Relaxed crystal structures

Ba2TiGeO6 (Fm-3m), relaxed in HSE06:
{"group": "Fm-3m", "cell": {"a": 7.87}, "sites": [["Ba", "8c", 0.25, 0.25, 0.25], ["Ge", "4a", 0, 0, 0], ["Ti", "4b", 0.5, 0.5, 0.5], ["O", "24e", 0.247, 0, 0]]}

Ba2AlNbO6 (Fm-3m), relaxed in HSE06:
{"group": "Fm-3m", "cell": {"a": 7.951}, "sites": [["Ba", "8c", 0.25, 0.25, 0.25], ["Al", "4a", 0, 0, 0], ["Nb", "4b", 0.5, 0.5, 0.5], ["O", "24e", 0.2485, 0, 0]]}
